Relaxed point defects in SrCaSSe (R3m)

Each is one defect in a periodic cell, named by the atoms that it adds and removes. Nearby atoms may have rearranged, and its site needn't be the most stable one. Unless it was free, the lattice is the bulk crystal's, which may come from another functional.

One S vacancy (Ca12S11Se12Sr12, charge +2), loosely relaxed in r2SCAN:
47
Lattice="-8.4631 2.4431 -6.9222 -2.1158 -8.5508 -6.9222 -10.5789 1.2215 6.9222" pbc="T T T"
Sr -10.576 -6.102 -13.825
Ca -10.579 -3.417 -10.393
S -6.401 -6.12 -8.65
S -12.659 -2.475 -8.67
S -8.502 -2.477 -8.652
Sr -16.957 -4.873 -6.937
Sr -10.573 -1.215 -6.914
Sr -12.843 -4.792 -6.799
Sr -8.314 -4.796 -6.775
Se -8.483 -7.319 -5.076
Se -10.583 -3.682 -5.076
Se -12.775 -0.043 -5.082
Se -4.19 -7.346 -4.955
Se -14.874 -3.651 -5.005
Se -6.288 -3.627 -4.993
Se -8.46 0.05 -4.956
Se -19.089 -3.687 -4.948
Ca -10.789 1.103 -3.486
Ca -6.137 1.104 -3.47
Ca -10.581 -6.105 -3.351
Ca -14.78 -6.115 -3.329
Ca -6.333 -6.107 -3.334
Ca -16.956 -2.458 -3.298
Ca -12.725 -2.462 -3.329
Ca -8.459 -2.426 -3.334
Ca -4.194 -2.42 -3.322
Ca -14.843 1.209 -3.329
S -12.697 -4.886 -1.754
S -8.473 -4.888 -1.77
S -10.544 -1.185 -1.775
S -16.931 2.446 -1.756
S -12.648 2.461 -1.775
S -14.819 -1.223 -1.749
S -6.359 -1.17 -1.75
S -2.104 -1.211 -1.747
Sr -12.667 0.019 -0.059
Sr -14.792 -3.662 -0.006
Sr -10.585 -3.692 -0.015
Sr -6.378 -3.679 -0.037
Sr -16.917 0.021 -0.006
Sr -4.226 0.006 0.009
Sr -8.458 -0.171 0.123
Se -12.675 -2.361 1.835
Se -14.732 1.202 1.837
Se -10.543 1.245 1.824
Se -8.485 -2.5 1.918
Ca -10.573 -1.188 3.592

One S vacancy (Ca12S11Se12Sr12, charge +1, atomic moments summing to 0.2 μB), loosely relaxed in r2SCAN:
47
Lattice="-8.4631 2.4431 -6.9222 -2.1158 -8.5508 -6.9222 -10.5789 1.2215 6.9222" pbc="T T T"
Sr -10.578 -6.103 -13.83
Ca -10.58 -3.534 -10.319
S -6.369 -6.113 -8.666
S -8.481 -2.454 -8.668
S -12.678 -2.45 -8.67
Sr -16.938 -4.874 -6.928
Sr -12.74 -4.854 -6.881
Sr -8.416 -4.855 -6.868
Sr -10.571 -1.214 -6.914
Se -8.469 -7.325 -5.049
Se -4.209 -7.337 -4.988
Se -19.064 -3.673 -4.984
Se -14.826 -3.667 -5.033
Se -10.581 -3.667 -5.049
Se -6.334 -3.654 -5.027
Se -12.727 -0.016 -5.049
Se -8.461 0.028 -4.989
Ca -10.689 1.16 -3.407
Ca -6.237 1.16 -3.399
Ca -14.79 -6.11 -3.333
Ca -10.582 -6.106 -3.346
Ca -6.342 -6.106 -3.336
Ca -12.713 -2.457 -3.333
Ca -16.932 -2.443 -3.327
Ca -8.461 -2.434 -3.336
Ca -4.219 -2.433 -3.333
Ca -14.834 1.218 -3.334
S -8.469 -4.886 -1.762
S -10.566 -1.205 -1.764
S -12.678 2.451 -1.765
S -12.695 -4.885 -1.748
S -14.815 -1.22 -1.748
S -6.348 -1.198 -1.748
S -2.11 -1.216 -1.75
S -16.928 2.448 -1.748
Sr -14.804 -3.664 -0.002
Sr -10.577 -3.676 -0.006
Sr -6.364 -3.671 -0.014
Sr -8.462 -0.051 0.042
Sr -16.925 0.011 -0.002
Sr -12.683 0.01 -0.023
Sr -4.223 0.007 0.008
Se -8.475 -2.451 1.89
Se -12.685 -2.412 1.869
Se -14.78 1.219 1.869
Se -10.566 1.232 1.861
Ca -10.573 -1.198 3.588

One Se vacancy (Ca12S12Se11Sr12, charge +1, atomic moments summing to 0.2 μB), relaxed in r2SCAN:
47
Lattice="-8.4631 2.4431 -6.9222 -2.1158 -8.5508 -6.9222 -10.5789 1.2215 6.9222" pbc="T T T"
Ca -10.657 -3.623 -10.204
S -10.561 -6.098 -8.707
S -6.374 -6.098 -8.711
S -8.468 -2.471 -8.711
S -12.701 -2.446 -8.664
Sr -16.911 -4.899 -6.956
Sr -12.698 -4.895 -6.905
Sr -8.465 -4.888 -6.919
Sr -4.237 -4.894 -6.916
Sr -14.816 -1.225 -6.911
Sr -10.578 -1.221 -6.907
Sr -6.357 -1.223 -6.916
Se -8.463 -7.334 -5.035
Se -4.19 -7.331 -5.038
Se -14.855 -3.668 -5.029
Se -10.583 -3.663 -5.035
Se -6.347 -3.665 -5.036
Se -12.694 0 -5.037
Se -8.443 0.036 -5.037
Ca -12.691 -2.438 -3.351
Ca -14.804 1.222 -3.351
Ca -14.821 -6.107 -3.349
Ca -10.581 -6.109 -3.343
Ca -6.352 -6.105 -3.349
Ca -16.854 -2.401 -3.276
Ca -8.463 -2.449 -3.349
Ca -4.236 -2.446 -3.343
Ca -6.35 1.131 -3.281
Ca -10.581 1.22 -3.339
S -2.117 -1.223 -1.753
S -12.693 -4.887 -1.742
S -8.474 -4.892 -1.74
S -14.805 -1.218 -1.744
S -10.575 -1.23 -1.749
S -6.352 -1.226 -1.74
S -16.926 2.445 -1.742
S -12.7 2.45 -1.749
Sr -10.582 -3.645 -0.034
Sr -12.69 0.002 0.011
Sr -8.473 0.001 0.018
Sr -4.229 -0.001 0.015
Se -12.685 -2.476 1.886
Se -8.488 -2.481 1.893
Se -14.834 1.246 1.885
Se -10.584 1.218 1.894
Ca -10.583 -1.232 3.573
Sr -10.601 1.209 6.876

One Sr vacancy (Ca12S12Se12Sr11, charge -2), relaxed in r2SCAN:
47
Lattice="-8.4631 2.4431 -6.9222 -2.1158 -8.5508 -6.9222 -10.5789 1.2215 6.9222" pbc="T T T"
Ca -10.575 -3.697 -10.304
S -10.572 -6.105 -8.655
S -6.328 -6.112 -8.661
S -12.686 -2.438 -8.652
S -8.455 -2.427 -8.662
Sr -17.027 -4.891 -6.913
Sr -12.693 -4.874 -6.921
Sr -8.448 -4.879 -6.922
Sr -14.808 -1.221 -6.921
Sr -10.521 -1.135 -6.922
Se -8.453 -7.323 -5.06
Se -14.817 -3.674 -5.058
Se -10.567 -3.663 -5.058
Se -6.334 -3.66 -5.054
Se -4.258 -7.311 -4.974
Se -19.001 -3.643 -4.964
Se -12.689 0.002 -5.039
Se -8.458 -0.036 -4.972
Ca -10.543 1.241 -3.375
Ca -6.37 1.239 -3.383
Ca -14.76 -6.132 -3.278
Ca -10.614 -6.132 -3.292
Ca -6.333 -6.118 -3.346
Ca -16.921 -2.444 -3.343
Ca -12.689 -2.448 -3.346
Ca -8.463 -2.43 -3.346
Ca -4.23 -2.444 -3.342
Ca -14.81 1.227 -3.346
S -8.463 -4.889 -1.753
S -12.687 -4.79 -1.845
S -2.195 -1.27 -1.843
S -16.837 2.398 -1.844
S -14.815 -1.225 -1.74
S -10.579 -1.224 -1.727
S -6.337 -1.219 -1.731
S -12.694 2.441 -1.727
Sr -10.631 -3.753 0.01
Sr -14.75 -3.741 0.006
Sr -12.703 -0.007 -0.002
Sr -8.45 -0.009 0.001
Sr -4.126 0.002 0
Sr -16.961 0.087 0.007
Se -12.681 -2.444 1.887
Se -8.473 -2.448 1.866
Se -14.802 1.23 1.887
Se -10.576 1.22 1.874
Ca -10.571 -1.172 3.644

One Ca vacancy (Ca11S12Se12Sr12, charge -1, atomic moments summing to 0.6 μB), relaxed in r2SCAN:
47
Lattice="-8.4631 2.4431 -6.9222 -2.1158 -8.5508 -6.9222 -10.5789 1.2215 6.9222" pbc="T T T"
Ca -10.571 -3.665 -10.262
S -10.579 -6.113 -8.671
S -6.373 -6.101 -8.672
S -8.465 -2.478 -8.672
S -12.665 -2.44 -8.686
Sr -16.974 -4.862 -7.016
Sr -12.684 -4.881 -6.897
Sr -8.496 -4.912 -6.863
Sr -4.258 -4.882 -6.902
Sr -6.352 -1.255 -6.902
Sr -14.77 -1.204 -6.904
Sr -10.572 -1.211 -6.929
Se -8.42 -7.369 -5.059
Se -10.589 -3.617 -5.057
Se -4.225 -7.334 -5.027
Se -19.049 -3.675 -5.047
Se -14.83 -3.675 -5.049
Se -6.353 -3.674 -5.009
Se -12.675 0.003 -5.009
Se -8.46 -0.001 -5.027
Ca -14.774 -6.074 -3.329
Ca -6.396 -6.101 -3.31
Ca -16.935 -2.454 -3.346
Ca -12.69 -2.498 -3.335
Ca -8.476 -2.498 -3.308
Ca -4.218 -2.44 -3.34
Ca -14.851 1.247 -3.338
Ca -10.57 1.22 -3.337
Ca -6.337 1.219 -3.339
S -14.827 -1.236 -1.765
S -10.571 -1.224 -1.751
S -6.326 -1.206 -1.763
S -2.101 -1.22 -1.771
S -12.688 2.441 -1.752
S -12.826 -4.82 -1.692
S -8.326 -4.814 -1.676
S -16.929 2.288 -1.692
Sr -12.645 -7.306 -0.091
Sr -10.576 -3.727 -0.094
Sr -12.719 -0.02 -0.041
Sr -8.448 0 0.027
Sr -4.214 -0.008 -0.005
Se -8.477 -2.464 1.872
Se -12.675 -2.437 1.885
Se -14.791 1.227 1.884
Se -10.62 1.193 1.862
Ca -10.524 -1.216 3.594

S in place of one Sr atom (Ca12S13Se12Sr11, charge -2), loosely relaxed in r2SCAN:
48
Lattice="-8.4631 2.4431 -6.9222 -2.1158 -8.5508 -6.9222 -10.5789 1.2215 6.9222" pbc="T T T"
Ca -10.576 -3.739 -10.271
S -10.584 -6.151 -8.613
S -6.341 -6.112 -8.637
S -12.698 -2.489 -8.62
S -8.444 -2.458 -8.629
Sr -17.019 -4.939 -6.855
Sr -12.703 -4.914 -6.873
Sr -8.471 -4.912 -6.913
Sr -14.824 -1.26 -6.907
Sr -10.524 -1.184 -6.909
Sr -6.392 -1.137 -6.872
Sr -4.309 -4.888 -6.798
Se -8.386 -7.404 -5.1
Se -12.689 0.031 -5.066
Se -14.814 -3.696 -5.013
Se -10.578 -3.691 -5.035
Se -6.411 -3.673 -4.984
Se -4.3 -7.334 -4.868
Se -18.972 -3.698 -4.888
Se -8.474 -0.067 -4.935
Ca -10.417 -6.299 -3.396
Ca -12.712 -2.283 -3.41
Ca -6.347 -6.157 -3.28
Ca -16.922 -2.475 -3.314
Ca -8.508 -2.463 -3.294
Ca -4.257 -2.496 -3.315
Ca -14.805 1.177 -3.332
Ca -10.546 1.219 -3.333
Ca -6.369 1.196 -3.334
Ca -14.699 -6.184 -3.163
S -12.359 -4.744 -2.306
S -2.215 -1.391 -1.855
S -16.809 2.346 -1.838
S -8.461 -4.954 -1.716
S -14.803 -1.257 -1.714
S -6.339 -1.26 -1.704
S -10.611 -1.247 -1.703
S -12.705 2.395 -1.685
S -13.154 -5.764 -0.64
Sr -10.724 -3.881 0.021
Sr -8.455 -0.075 0.011
Sr -4.045 -0.001 -0.026
Sr -12.704 -0.037 0.057
Se -12.698 -2.485 1.91
Se -8.493 -2.506 1.87
Se -14.798 1.19 1.943
Se -10.553 1.159 1.894
Ca -10.573 -1.227 3.648

S in place of one Sr atom (Ca12S13Se12Sr11, charge -4), relaxed in r2SCAN:
48
Lattice="-8.4631 2.4431 -6.9222 -2.1158 -8.5508 -6.9222 -10.5789 1.2215 6.9222" pbc="T T T"
Ca -10.581 -3.676 -10.289
S -10.556 -6.096 -8.645
S -6.326 -6.109 -8.637
S -12.747 -2.522 -8.649
S -8.452 -2.426 -8.632
Sr -12.694 -4.883 -6.872
Sr -8.482 -4.901 -6.907
Sr -14.81 -1.226 -6.918
Sr -10.521 -1.163 -6.926
Sr -16.971 -4.908 -6.848
Se -6.43 -3.715 -5.073
Se -12.62 0.04 -5.094
Se -8.459 -7.336 -5.05
Se -14.797 -3.656 -5.023
Se -10.581 -3.664 -5.045
Se -4.278 -7.292 -4.934
Se -18.975 -3.628 -4.91
Se -8.455 -0.064 -4.936
Ca -4.42 -2.555 -3.423
Ca -12.679 -2.286 -3.413
Ca -14.668 1.158 -3.411
Ca -6.358 1.224 -3.367
Ca -10.502 1.265 -3.354
Ca -6.385 -6.164 -3.314
Ca -8.524 -2.452 -3.313
Ca -16.894 -2.424 -3.312
Ca -14.577 -6.265 -3.004
Ca -10.864 -6.26 -2.936
S -2.661 -1.544 -1.85
S -12.647 -4.31 -1.824
S -16.416 2.201 -1.827
S -8.485 -4.9 -1.695
S -14.818 -1.225 -1.725
S -6.436 -1.231 -1.726
S -10.554 -1.142 -1.716
S -12.617 2.419 -1.713
Sr -14.737 -3.734 0.02
Sr -12.717 -0.017 0.029
Sr -4.141 0.018 -0.004
Sr -16.946 0.095 0.02
Sr -10.619 -3.691 0.078
Sr -8.455 -0.003 0.052
Se -10.588 1.214 1.826
Se -12.704 -2.434 1.934
Se -8.442 -2.44 1.895
Se -14.802 1.209 1.935
Ca -10.606 -0.928 3.931
S -10.638 1.199 5.571

S in place of one Sr atom (Ca12S13Se12Sr11, charge +1, atomic moments summing to 0.6 μB), relaxed in r2SCAN:
48
Lattice="-8.4631 2.4431 -6.9222 -2.1158 -8.5508 -6.9222 -10.5789 1.2215 6.9222" pbc="T T T"
S -10.579 -6.108 -12.679
Ca -10.579 -3.59 -10.169
S -10.579 -6.109 -8.711
S -6.341 -6.09 -8.695
S -12.734 -2.468 -8.705
S -8.445 -2.448 -8.695
Sr -16.961 -4.948 -6.997
Sr -10.608 -1.171 -7.028
Sr -12.698 -4.874 -6.9
Sr -8.453 -4.881 -6.926
Sr -14.828 -1.234 -6.897
Se -4.1 -7.426 -5.103
Se -8.386 -7.328 -5.079
Se -19.172 -3.743 -5.088
Se -14.887 -3.683 -5.065
Se -6.342 -3.661 -5.067
Se -10.537 -3.599 -5.077
Se -12.666 0.015 -5.066
Se -8.479 0.172 -5.108
Ca -12.69 -2.456 -3.389
Ca -4.232 -2.443 -3.387
Ca -14.818 1.231 -3.39
Ca -14.756 -6.137 -3.304
Ca -10.636 -6.145 -3.3
Ca -6.437 -6.061 -3.286
Ca -8.466 -2.549 -3.282
Ca -16.831 -2.388 -3.282
Ca -10.648 1.182 -3.24
Ca -6.28 1.182 -3.246
S -12.692 -4.798 -1.843
S -2.2 -1.27 -1.849
S -14.782 -1.206 -1.77
S -10.556 -1.215 -1.775
S -6.388 -1.244 -1.781
S -16.846 2.398 -1.843
S -12.677 2.458 -1.773
S -8.483 -4.9 -1.746
Sr -14.747 -3.663 -0.091
Sr -10.649 -3.667 -0.075
Sr -4.201 -0.051 -0.104
Sr -16.892 0.051 -0.092
Sr -12.691 0 0.019
Sr -8.455 -0.01 0.021
Se -12.697 -2.484 1.87
Se -8.516 -2.501 1.856
Se -14.846 1.237 1.869
Se -10.568 1.227 1.857
Ca -10.577 -1.16 3.619

S in place of one Sr atom (Ca12S13Se12Sr11, charge -1, atomic moments summing to 0.6 μB), loosely relaxed in r2SCAN:
48
Lattice="-8.4631 2.4431 -6.9222 -2.1158 -8.5508 -6.9222 -10.5789 1.2215 6.9222" pbc="T T T"
Ca -10.536 -3.703 -10.26
S -6.378 -6.104 -8.663
S -10.577 -6.133 -8.631
S -12.681 -2.484 -8.644
S -8.45 -2.451 -8.638
Sr -17.006 -4.92 -6.883
Sr -12.693 -4.909 -6.886
Sr -8.474 -4.896 -6.906
Sr -4.278 -4.899 -6.88
Sr -14.785 -1.248 -6.902
Sr -10.521 -1.194 -6.894
Sr -6.392 -1.141 -6.897
Se -8.385 -7.366 -5.078
Se -18.994 -3.662 -4.955
Se -14.798 -3.704 -4.997
Se -10.598 -3.707 -4.973
Se -6.373 -3.687 -5.029
Se -8.468 -0.067 -4.955
Se -12.669 0.014 -5.043
Se -4.231 -7.344 -4.939
Ca -10.452 -6.253 -3.352
Ca -12.716 -2.34 -3.379
Ca -6.386 1.219 -3.369
Ca -14.839 -6.196 -3.258
Ca -6.34 -6.125 -3.299
Ca -16.927 -2.465 -3.322
Ca -8.469 -2.454 -3.311
Ca -4.267 -2.505 -3.35
Ca -14.779 1.206 -3.326
Ca -10.521 1.185 -3.332
S -12.498 -4.833 -1.908
S -2.221 -1.388 -1.864
S -16.807 2.372 -1.835
S -8.436 -4.924 -1.725
S -10.593 -1.269 -1.702
S -14.794 -1.248 -1.724
S -6.332 -1.25 -1.715
S -12.668 2.415 -1.723
S -13.451 -6.189 -0.617
Sr -12.689 -0.026 0.038
Sr -8.438 -0.034 0.018
Sr -4.106 -0.007 -0.044
Sr -10.533 -3.735 0.099
Se -12.688 -2.491 1.879
Se -8.434 -2.461 1.896
Se -14.807 1.192 1.908
Se -10.563 1.197 1.924
Ca -10.55 -1.209 3.651

S in place of one Sr atom (Ca12S13Se12Sr11, charge -3, atomic moments summing to 0.6 μB), relaxed in r2SCAN:
48
Lattice="-8.4631 2.4431 -6.9222 -2.1158 -8.5508 -6.9222 -10.5789 1.2215 6.9222" pbc="T T T"
Ca -10.57 -3.675 -10.281
S -10.55 -6.093 -8.642
S -6.318 -6.11 -8.64
S -12.726 -2.487 -8.632
S -8.448 -2.418 -8.633
Sr -16.954 -4.886 -6.851
Sr -12.687 -4.877 -6.888
Sr -8.463 -4.894 -6.909
Sr -14.8 -1.213 -6.895
Sr -10.511 -1.176 -6.887
Se -6.4 -3.704 -5.08
Se -8.459 -7.324 -5.035
Se -14.785 -3.659 -5.007
Se -10.569 -3.684 -5.028
Se -12.64 0.034 -5.047
Se -4.27 -7.287 -4.914
Se -18.979 -3.629 -4.933
Se -8.446 -0.061 -4.929
Ca -4.396 -2.546 -3.424
Ca -12.661 -2.337 -3.364
Ca -14.712 1.2 -3.359
Ca -6.357 1.233 -3.364
Ca -6.369 -6.139 -3.306
Ca -16.9 -2.425 -3.308
Ca -8.494 -2.45 -3.308
Ca -10.505 1.26 -3.346
Ca -14.67 -6.186 -3.145
Ca -10.786 -6.222 -3.086
S -12.589 -4.476 -1.817
S -2.592 -1.536 -1.847
S -16.552 2.32 -1.81
S -8.467 -4.891 -1.701
S -14.806 -1.223 -1.712
S -10.553 -1.166 -1.708
S -6.388 -1.227 -1.716
S -12.642 2.43 -1.704
Sr -14.718 -3.757 0.017
Sr -12.7 -0.01 0.026
Sr -8.441 -0.001 0.037
Sr -4.113 0.026 0.019
Sr -16.95 0.103 0.022
Sr -10.583 -3.682 0.077
Se -10.576 1.22 1.836
Se -12.684 -2.43 1.927
Se -8.446 -2.42 1.922
Se -14.792 1.219 1.927
Ca -10.591 -1.021 3.822
S -11.029 1.05 5.599

S in place of one Ca atom (Ca11S13Se12Sr12, charge -3, atomic moments summing to 0.6 μB), relaxed in r2SCAN:
48
Lattice="-8.4631 2.4431 -6.9222 -2.1158 -8.5508 -6.9222 -10.5789 1.2215 6.9222" pbc="T T T"
Ca -10.575 -3.68 -10.281
S -10.609 -6.128 -8.668
S -6.433 -6.095 -8.688
S -8.492 -2.528 -8.688
S -12.628 -2.439 -8.689
Sr -17.036 -4.839 -7.115
Sr -12.688 -4.902 -6.862
Sr -4.35 -4.859 -6.872
Sr -6.38 -1.344 -6.872
Sr -10.529 -1.182 -6.95
Sr -8.541 -4.935 -6.85
Sr -14.668 -1.143 -6.844
Se -8.373 -7.403 -5.115
Se -4.17 -7.35 -5.065
Se -14.865 -3.66 -5.103
Se -10.595 -3.555 -5.115
Se -8.449 0.059 -5.066
Se -19.05 -3.673 -4.998
Se -6.393 -3.694 -4.992
Se -12.63 0.034 -5
Ca -14.823 -6.085 -3.405
Ca -6.36 -6.14 -3.351
Ca -16.951 -2.46 -3.358
Ca -12.712 -2.517 -3.364
Ca -8.493 -2.442 -3.352
Ca -4.227 -2.443 -3.357
Ca -14.881 1.238 -3.363
Ca -10.551 1.235 -3.356
Ca -6.356 1.227 -3.36
S -10.237 -5.916 -2.013
S -14.835 -1.24 -1.784
S -10.581 -1.22 -1.781
S -6.308 -1.17 -1.767
S -2.101 -1.217 -1.816
S -12.692 2.435 -1.78
S -13.139 -4.712 -1.735
S -8.006 -4.624 -1.713
S -16.996 1.966 -1.735
Sr -12.48 -7.209 -0.304
Sr -10.589 -3.789 -0.194
Sr -12.723 -0.02 -0.04
Sr -4.168 0.02 -0.028
Sr -8.47 0.009 0.06
Se -12.711 -2.478 1.846
Se -8.483 -2.498 1.819
Se -14.845 1.219 1.846
Se -10.67 1.166 1.812
Ca -10.563 -1.249 3.515

Se in place of one Sr atom (Ca12S12Se13Sr11, charge +2), loosely relaxed in r2SCAN:
48
Lattice="-8.4631 2.4431 -6.9222 -2.1158 -8.5508 -6.9222 -10.5789 1.2215 6.9222" pbc="T T T"
Se -10.581 -6.105 -13.703
Ca -10.578 -3.648 -10.237
S -10.589 -6.115 -8.701
S -6.365 -6.078 -8.702
S -12.716 -2.462 -8.716
S -8.447 -2.472 -8.7
Sr -10.59 -1.23 -6.966
Sr -16.924 -4.918 -6.91
Sr -12.688 -4.886 -6.905
Sr -8.484 -4.898 -6.925
Sr -14.812 -1.222 -6.895
Se -3.961 -7.497 -5.277
Se -19.326 -3.829 -5.266
Se -8.475 0.312 -5.274
Se -12.675 0.013 -5.056
Se -8.437 -7.339 -5.01
Se -14.827 -3.667 -4.999
Se -6.37 -3.679 -5.04
Se -10.574 -3.638 -5.006
Ca -4.286 -2.475 -3.377
Ca -12.681 -2.386 -3.375
Ca -14.758 1.207 -3.371
Ca -14.786 -6.126 -3.31
Ca -10.614 -6.132 -3.292
Ca -6.445 -6.065 -3.275
Ca -8.474 -2.547 -3.275
Ca -16.835 -2.389 -3.263
Ca -10.59 1.213 -3.316
Ca -6.333 1.211 -3.318
S -10.558 -1.23 -1.785
S -6.373 -1.232 -1.793
S -12.688 2.466 -1.784
S -8.476 -4.895 -1.713
S -14.774 -1.203 -1.746
S -12.694 -5.098 -1.579
S -1.932 -1.116 -1.587
S -17.096 2.541 -1.589
Sr -14.797 -3.658 -0.014
Sr -10.603 -3.648 0.013
Sr -16.914 0.009 -0.013
Sr -12.671 0.012 0.026
Sr -8.461 0.003 0.016
Sr -4.244 -0.006 -0.046
Se -8.473 -2.458 1.922
Se -12.709 -2.435 1.917
Se -14.808 1.203 1.916
Se -10.565 1.229 1.894
Ca -10.579 -1.191 3.613

Se in place of one Sr atom (Ca12S12Se13Sr11, charge -2), loosely relaxed in r2SCAN:
48
Lattice="-8.4631 2.4431 -6.9222 -2.1158 -8.5508 -6.9222 -10.5789 1.2215 6.9222" pbc="T T T"
Ca -10.567 -3.716 -10.28
S -10.587 -6.137 -8.616
S -6.359 -6.097 -8.639
S -12.707 -2.478 -8.628
S -8.454 -2.445 -8.636
Sr -17.022 -4.918 -6.862
Sr -12.713 -4.905 -6.885
Sr -8.479 -4.898 -6.919
Sr -14.826 -1.245 -6.902
Sr -10.532 -1.172 -6.915
Sr -6.417 -1.114 -6.88
Sr -4.34 -4.811 -6.823
Se -8.389 -7.377 -5.099
Se -12.688 0.026 -5.057
Se -14.817 -3.69 -5.017
Se -10.578 -3.677 -5.047
Se -6.428 -3.659 -4.983
Se -18.944 -3.683 -4.865
Se -8.488 -0.051 -4.934
Se -4.302 -7.348 -4.835
Ca -10.453 -6.26 -3.394
Ca -12.708 -2.329 -3.404
Ca -6.369 -6.133 -3.276
Ca -16.91 -2.453 -3.307
Ca -4.276 -2.484 -3.321
Ca -8.514 -2.446 -3.292
Ca -14.809 1.198 -3.346
Ca -10.556 1.197 -3.311
Ca -6.377 1.205 -3.332
Ca -14.734 -6.178 -3.183
S -12.433 -4.786 -2.229
S -2.234 -1.395 -1.876
S -16.814 2.368 -1.842
S -8.475 -4.93 -1.717
S -10.62 -1.255 -1.698
S -14.809 -1.217 -1.72
S -6.339 -1.244 -1.7
S -12.717 2.409 -1.691
Se -13.263 -5.896 -0.361
Sr -10.734 -3.863 0.039
Sr -8.455 -0.06 0.015
Sr -4.029 0.015 -0.026
Sr -12.708 -0.015 0.053
Se -12.712 -2.458 1.908
Se -8.499 -2.492 1.87
Se -14.815 1.203 1.928
Se -10.566 1.173 1.887
Ca -10.579 -1.212 3.644

Se in place of one Sr atom (Ca12S12Se13Sr11, charge -4), relaxed in r2SCAN:
48
Lattice="-8.4631 2.4431 -6.9222 -2.1158 -8.5508 -6.9222 -10.5789 1.2215 6.9222" pbc="T T T"
Ca -10.582 -3.67 -10.267
S -10.562 -6.103 -8.627
S -6.314 -6.107 -8.64
S -12.749 -2.502 -8.637
S -8.446 -2.414 -8.639
Sr -17.024 -4.91 -6.856
Sr -12.699 -4.878 -6.867
Sr -8.482 -4.898 -6.918
Sr -14.818 -1.224 -6.917
Sr -10.481 -1.108 -6.946
Se -8.432 -7.342 -5.075
Se -6.436 -3.723 -5.103
Se -10.574 -3.643 -5.07
Se -12.605 0.061 -5.124
Se -14.815 -3.661 -5.039
Se -4.29 -7.288 -4.872
Se -18.969 -3.625 -4.862
Se -8.45 -0.075 -4.887
Ca -4.445 -2.576 -3.461
Ca -12.678 -2.255 -3.449
Ca -14.657 1.151 -3.438
Ca -6.396 -6.159 -3.307
Ca -8.526 -2.461 -3.308
Ca -16.884 -2.418 -3.306
Ca -6.352 1.216 -3.349
Ca -10.502 1.26 -3.328
Ca -14.591 -6.246 -3.017
Ca -10.855 -6.253 -2.943
S -2.647 -1.542 -1.962
S -12.642 -4.312 -1.919
S -16.438 2.203 -1.902
S -8.499 -4.908 -1.704
S -14.807 -1.22 -1.724
S -10.568 -1.155 -1.702
S -6.418 -1.242 -1.722
S -12.64 2.416 -1.699
Sr -14.707 -3.787 0.007
Sr -12.718 -0.02 0.044
Sr -4.059 0.026 -0.032
Sr -16.967 0.123 0.01
Sr -10.642 -3.738 0.068
Sr -8.451 -0.016 0.057
Se -12.702 -2.454 1.912
Se -8.458 -2.454 1.885
Se -14.817 1.214 1.914
Se -10.585 1.216 1.871
Ca -10.598 -0.934 3.936
Se -10.658 1.213 5.887

Se in place of one Sr atom (Ca12S12Se13Sr11, charge +1, atomic moments summing to 0.7 μB), loosely relaxed in r2SCAN:
48
Lattice="-8.4631 2.4431 -6.9222 -2.1158 -8.5508 -6.9222 -10.5789 1.2215 6.9222" pbc="T T T"
Ca -10.663 -3.627 -10.225
S -10.581 -6.105 -8.697
S -6.357 -6.083 -8.7
S -8.448 -2.485 -8.715
S -12.727 -2.439 -8.668
Sr -16.932 -4.933 -6.966
Sr -10.6 -1.208 -6.999
Sr -12.699 -4.88 -6.892
Sr -8.463 -4.889 -6.917
Sr -14.81 -1.229 -6.889
Se -8.33 2.36 -6.555
Se -19.343 -3.826 -5.24
Se -8.478 0.328 -5.243
Se -8.451 -7.328 -5.05
Se -12.66 -0.012 -5.05
Se -4.288 -7.299 -4.974
Se -14.861 -3.679 -5.024
Se -10.55 -3.618 -5.037
Se -6.372 -3.619 -5.038
Ca -14.771 1.213 -3.388
Ca -10.606 -6.152 -3.305
Ca -14.769 -6.136 -3.295
Ca -6.402 -6.091 -3.317
Ca -8.463 -2.585 -3.253
Ca -12.677 -2.459 -3.343
Ca -4.227 -2.431 -3.346
Ca -6.304 1.195 -3.259
Ca -10.647 1.277 -3.297
Ca -16.795 -2.385 -3.241
S -10.537 -1.204 -1.798
S -6.379 -1.226 -1.78
S -16.827 2.375 -1.843
S -12.682 -4.905 -1.74
S -8.479 -4.904 -1.715
S -14.768 -1.224 -1.739
S -2.092 -1.214 -1.727
S -12.692 2.445 -1.734
Sr -16.895 0.016 -0.059
Sr -14.774 -3.698 0.013
Sr -10.632 -3.641 -0.043
Sr -12.679 -0.003 0.024
Sr -8.454 0.002 0.019
Sr -4.191 -0.007 0
Se -8.499 -2.505 1.884
Se -12.691 -2.447 1.898
Se -14.834 1.233 1.895
Se -10.571 1.221 1.884
Ca -10.573 -1.196 3.618

Se in place of one Sr atom (Ca12S12Se13Sr11, charge -1, atomic moments summing to 0.6 μB), loosely relaxed in r2SCAN:
48
Lattice="-8.4631 2.4431 -6.9222 -2.1158 -8.5508 -6.9222 -10.5789 1.2215 6.9222" pbc="T T T"
Ca -10.57 -3.672 -10.248
S -6.319 -6.12 -8.65
S -8.463 -2.45 -8.653
S -10.582 -6.131 -8.639
S -12.707 -2.465 -8.646
Sr -17.014 -4.919 -6.91
Sr -12.707 -4.898 -6.906
Sr -8.468 -4.897 -6.92
Sr -4.268 -4.85 -6.861
Sr -14.827 -1.25 -6.903
Sr -10.535 -1.159 -6.915
Sr -6.419 -1.131 -6.907
Se -8.412 -7.357 -5.078
Se -14.823 -3.698 -5.019
Se -10.594 -3.69 -5.027
Se -6.382 -3.671 -5.022
Se -8.484 -0.053 -4.952
Se -12.695 0.002 -5.044
Se -4.287 -7.37 -4.888
Se -18.977 -3.688 -4.901
Ca -10.514 -6.23 -3.376
Ca -12.704 -2.37 -3.386
Ca -14.844 -6.212 -3.336
Ca -6.385 -6.098 -3.291
Ca -8.496 -2.454 -3.322
Ca -4.261 -2.469 -3.328
Ca -16.897 -2.439 -3.302
Ca -14.809 1.208 -3.343
Ca -10.55 1.161 -3.314
Ca -6.393 1.176 -3.337
S -12.631 -4.883 -2.044
S -2.222 -1.308 -1.851
S -16.831 2.384 -1.846
S -8.496 -4.915 -1.729
S -10.617 -1.267 -1.707
S -6.355 -1.252 -1.712
S -14.806 -1.234 -1.728
S -12.697 2.43 -1.734
Se -12.961 -5.975 0.001
Sr -12.71 -0.003 0.022
Sr -8.46 -0.042 0.014
Sr -4.131 -0.023 -0.029
Sr -10.649 -3.747 0.062
Se -8.484 -2.477 1.882
Se -12.704 -2.431 1.912
Se -14.844 1.2 1.884
Se -10.579 1.19 1.872
Ca -10.583 -1.183 3.651
